Relaxed point defects in Ca3Sn2O7 (Pnma)

Each is one defect in a periodic cell, named by the atoms that it adds and removes. Nearby atoms may have rearranged, and its site needn't be the most stable one. Unless it was free, the lattice is the bulk crystal's, which may come from another functional.

One interstitial H atom (Ca48HO112Sn32, charge -1), relaxed in r2SCAN:
193
Lattice="11.4435 0 0 5.7217 0 -11.12 0 19.7761 0" pbc="T T T"
Ca 6.941 1.182 -11.085
Ca 12.665 1.185 -11.078
Sn 10.119 2.976 -11.115
Ca 10.165 10.993 -11.11
Sn 12.759 16.807 -11.118
Ca 13.316 4.929 -11.04
Ca 7.571 4.955 -11.035
Ca 12.798 8.723 -11.041
Ca 7.012 8.82 -10.924
O 10.307 1.003 -10.634
O 16.031 1.002 -10.63
O 10.581 8.808 -10.618
O 16.017 8.892 -10.645
O 7.222 14.855 -10.575
O 12.98 14.838 -10.547
O 8.81 12.661 -10.095
O 6.12 3.385 -10.016
O 11.838 3.381 -10.016
O 11.845 6.404 -10.007
O 6.104 6.464 -10.015
H 8.519 10.075 -10.033
O 14.472 12.479 -10.017
O 8.725 17.234 -10
O 14.454 17.216 -10.011
O 14.682 6.478 -9.467
O 8.936 6.584 -9.452
O 5.91 12.47 -9.454
O 5.87 17.235 -9.459
O 11.596 17.246 -9.459
O 8.975 3.422 -9.432
O 14.694 3.397 -9.435
O 11.62 12.459 -9.443
O 7.471 0.992 -8.86
O 13.171 0.998 -8.851
O 15.849 14.841 -8.923
O 10.156 14.865 -8.906
O 13.258 8.877 -8.791
O 7.116 8.83 -8.524
Ca 9.694 8.78 -8.5
Ca 9.818 1.181 -8.392
Ca 15.519 1.18 -8.394
Ca 4.683 4.957 -8.385
Ca 10.434 4.996 -8.437
Ca 15.634 8.706 -8.383
Sn 9.915 12.886 -8.36
Sn 15.645 12.863 -8.362
Sn 15.628 16.81 -8.352
Sn 7.258 2.941 -8.33
Sn 12.977 2.961 -8.323
Sn 7.21 6.848 -8.292
Sn 12.978 6.914 -8.333
Ca 7.396 11.05 -8.33
Ca 13.099 11.064 -8.287
Ca 6.738 14.832 -8.29
Ca 12.467 14.828 -8.265
Sn 9.912 16.82 -8.348
Ca 7.363 18.594 -8.293
Ca 13.082 18.6 -8.288
O 15.45 10.903 -7.854
O 7.039 4.887 -7.751
O 12.754 4.928 -7.753
O 9.734 10.941 -7.806
O 9.718 18.781 -7.835
O 15.43 18.774 -7.842
O 5.444 7.104 -7.251
O 11.23 7.335 -7.293
O 8.2 13.318 -7.253
O 5.578 2.506 -7.21
O 11.306 2.519 -7.207
O 13.934 13.296 -7.238
O 8.191 16.385 -7.246
O 13.915 16.379 -7.241
O 8.445 2.521 -6.678
O 14.16 2.512 -6.678
O 5.34 13.304 -6.676
O 11.074 13.322 -6.674
O 5.33 16.381 -6.668
O 11.054 16.398 -6.655
O 8.372 7.216 -6.624
O 14.083 7.241 -6.618
O 4.138 4.889 -6.107
O 9.929 4.926 -6.149
O 6.866 10.911 -6.051
O 12.582 10.902 -6.052
O 6.848 18.776 -6.058
O 12.586 18.779 -6.049
Ca 9.591 14.837 -5.65
Sn 4.395 2.945 -5.553
Sn 10.127 2.963 -5.565
Sn 4.369 6.872 -5.55
Sn 10.12 6.915 -5.593
Ca 6.932 8.711 -5.586
Ca 4.51 11.077 -5.622
Ca 10.226 11.08 -5.597
Sn 7.05 12.872 -5.571
Sn 12.776 12.87 -5.558
Ca 3.878 14.83 -5.642
Sn 7.043 16.809 -5.559
Sn 12.772 16.809 -5.552
Ca 4.496 18.593 -5.607
Ca 10.227 18.599 -5.602
Ca 6.946 1.182 -5.497
Ca 12.671 1.182 -5.49
Ca 7.593 4.95 -5.474
Ca 13.276 4.959 -5.477
Ca 12.651 8.705 -5.536
O 4.588 8.864 -5.129
O 10.296 8.883 -5.09
O 4.591 0.988 -5.032
O 10.321 1.002 -5.04
O 7.26 14.843 -4.987
O 12.996 14.84 -4.982
O 6.122 3.388 -4.46
O 6.101 6.46 -4.467
O 11.828 6.503 -4.457
O 3.031 12.456 -4.461
O 8.751 12.495 -4.475
O 8.734 17.227 -4.455
O 11.839 3.404 -4.448
O 3.019 17.218 -4.448
O 3.259 3.381 -3.858
O 8.979 3.402 -3.884
O 3.251 6.475 -3.853
O 8.977 6.478 -3.897
O 5.878 12.462 -3.904
O 11.602 12.469 -3.902
O 5.875 17.213 -3.895
O 11.599 17.223 -3.894
O 4.401 14.833 -3.364
O 10.123 14.85 -3.377
O 1.726 1.007 -3.251
O 7.454 1.006 -3.261
O 1.75 8.886 -3.317
O 7.435 8.879 -3.318
Ca 10.445 4.967 -2.86
Ca 4.106 8.705 -2.856
Ca 9.799 8.7 -2.853
Ca 4.081 1.185 -2.804
Ca 9.809 1.189 -2.814
Sn 1.541 2.981 -2.762
Sn 7.265 2.974 -2.771
Ca 4.727 4.945 -2.844
Sn 1.544 6.942 -2.751
Sn 7.262 6.913 -2.798
Ca 1.641 11.069 -2.768
Sn 4.187 12.855 -2.784
Sn 9.903 12.876 -2.802
Sn 4.184 16.8 -2.785
Sn 9.9 16.813 -2.795
Ca 7.345 11.066 -2.748
Ca 6.723 14.827 -2.702
Ca 12.444 14.841 -2.702
Ca 1.644 18.593 -2.737
Ca 7.354 18.595 -2.736
O 4 10.887 -2.281
O 9.686 10.899 -2.34
O 3.996 18.77 -2.285
O 9.704 18.779 -2.291
O 7.06 4.938 -2.207
O 1.33 4.958 -2.194
O 5.565 2.578 -1.663
O 11.292 2.569 -1.661
O 5.546 7.257 -1.735
O 11.267 7.303 -1.703
O 2.461 13.296 -1.711
O 8.196 13.3 -1.685
O 2.461 16.389 -1.69
O 8.183 16.381 -1.687
O 2.705 2.571 -1.098
O 8.431 2.565 -1.107
O 8.445 7.318 -1.146
O 2.717 7.4 -1.09
O 5.355 13.311 -1.13
O 11.038 13.343 -1.126
O 5.319 16.375 -1.094
O 11.036 16.401 -1.107
O 9.914 4.94 -0.58
O 4.166 4.95 -0.561
O 0.987 10.945 -0.608
O 6.903 10.894 -0.496
O 1.125 18.778 -0.508
O 6.852 18.774 -0.505
Ca 10.171 11.076 -0.101
Ca 3.853 14.79 -0.06
Ca 9.584 14.842 -0.081
Ca 4.496 18.59 -0.051
Ca 10.212 18.594 -0.056
Sn 10.125 2.975 0.001
Sn 4.443 6.92 -0.024
Sn 10.14 6.92 -0.018
Sn 1.313 12.862 -0.024
Sn 7.039 12.858 -0.001
Sn 1.318 16.816 -0.002
